Relaxed point defects in ThCoSiGe2 (I4mm)

Each is one defect in a periodic cell, named by the atoms that it adds and removes. Nearby atoms may have rearranged, and its site needn't be the most stable one. Unless it was free, the lattice is the bulk crystal's, which may come from another functional.

One interstitial H atom (Co2Ge4HSi2Th2), relaxed in r2SCAN with the lattice free:
11
Lattice="4.3621 4.2979 -0.1004 -8.7397 -8.805 9.7611 15.2833 11.0659 -14.5982" pbc="T T T"
Co 15.283 11.123 -11.448
Th 13.06 8.857 -9.808
Si 10.914 6.68 -9.115
Co 8.728 4.606 -6.494
H 8.727 5.724 -5.467
Th 10.938 6.622 -4.996
Ge 6.521 4.443 -2.668
Ge 4.368 2.197 -2.595
Si 2.171 2.112 0.639
Ge 0.004 -2.08 2.181
Ge 2.167 -0.073 2.251
